Relaxed point defects in InNiZr2SnCu (R3m)

Each is one defect in a periodic cell, named by the atoms that it adds and removes. Nearby atoms may have rearranged, and its site needn't be the most stable one. Unless it was free, the lattice is the bulk crystal's, which may come from another functional.

One interstitial H atom (Cu8HIn8Ni8Sn8Zr16), relaxed in LDA with the lattice free:
49
Lattice="-4.2821 -7.4168 -0.0062 -8.5643 0 0 0 19.7667 -13.9752" pbc="T T T"
H -2.142 17.222 -12.405
Zr -12.814 9.896 -12.229
Zr -8.598 9.896 -12.229
Zr -10.706 13.551 -12.218
Zr -6.424 13.586 -12.22
Ni -10.706 8.65 -11.351
Ni -6.424 8.659 -11.358
Ni -8.567 12.353 -11.341
Ni -4.281 12.353 -11.341
Sn -10.706 11.116 -10.495
Sn -6.424 11.158 -10.459
Sn -8.567 14.833 -10.521
Sn -4.281 14.833 -10.521
Zr -10.706 8.645 -8.77
Zr -6.424 8.644 -8.76
Zr -8.577 12.363 -8.761
Zr -4.271 12.363 -8.761
Cu -8.564 7.414 -7.889
Cu -4.284 7.414 -7.889
Cu -6.424 11.12 -7.865
Cu -2.142 11.118 -7.875
In -8.565 2.467 -6.986
In -4.283 2.467 -6.986
In -6.424 6.177 -6.977
In -2.142 6.176 -6.986
Zr -8.562 -0.006 -5.235
Zr -4.286 -0.006 -5.235
Zr -6.424 3.701 -5.229
Zr -2.142 3.704 -5.228
Ni -10.706 -1.243 -4.36
Ni -6.424 -1.242 -4.36
Ni -8.566 2.464 -4.358
Ni -4.282 2.464 -4.358
Sn -10.706 1.225 -3.545
Sn -6.424 1.229 -3.531
Sn -8.565 4.937 -3.531
Sn -4.283 4.937 -3.531
Zr -10.706 -1.235 -1.803
Zr -6.424 -1.246 -1.793
Zr -8.583 2.457 -1.8
Zr -4.265 2.457 -1.8
Cu -8.566 -2.483 -0.904
Cu -4.282 -2.483 -0.904
Cu -6.424 1.208 -0.897
Cu -2.142 1.227 -0.898
In -10.706 -3.762 -0.101
In -6.424 -3.718 -0.005
In -4.277 -0.006 0.001
In -0.007 -0.006 0.001
